Relaxed structures from a DFT study of a 4-layer stack of H-MoTe2 in AbA BcB CaC AbA stacking; sites lettered from the bottom, anions in capitals

They can include metastable forms, forms that only their symmetry keeps from distorting, and reference structures, such as a clean host or a free molecule. Many lattices were held, and may come from another functional.

A free-standing sheet (4 Mo and 8 Te atoms), relaxed in r2SCAN+rVV10:
12
Lattice="3.0624 -1.7681 0 3.0624 1.7681 0 0 0 38" pbc="T T F"
Te 0 0 6.459
Mo 2.042 0 8.256
Te 0 0 10.056
Te 2.042 0 13.622
Mo 4.083 0 15.419
Te 2.042 0 17.219
Te 4.083 0 20.781
Mo 0 0 22.578
Te 4.083 0 24.378
Te 0 0 27.946
Mo 2.042 0 29.744
Te 0 0 31.542

A free-standing sheet (4 Mo and 8 Te atoms), relaxed in rev-vdW-DF2:
12
Lattice="3.0509 -1.7614 0 3.0509 1.7614 0 0 0 39" pbc="T T F"
Te 0 0 7.071
Mo 2.034 0 8.885
Te 0 0 10.705
Te 2.034 0 14.145
Mo 4.068 0 15.96
Te 2.034 0 17.78
Te 4.068 0 21.221
Mo 0 0 23.037
Te 4.068 0 24.857
Te 0 0 28.296
Mo 2.034 0 30.113
Te 0 0 31.93

A free-standing sheet (4 Mo and 8 Te atoms), relaxed in LDA:
12
Lattice="3.0005 -1.7324 0 3.0005 1.7324 0 0 0 39" pbc="T T F"
Te 0 0 7.29
Mo 2 0 9.089
Te 0 0 10.894
Te 2 0 14.225
Mo 4.001 0 16.025
Te 2 0 17.831
Te 4.001 0 21.17
Mo 0 0 22.97
Te 4.001 0 24.776
Te 0 0 28.108
Mo 2 0 29.91
Te 0 0 31.712
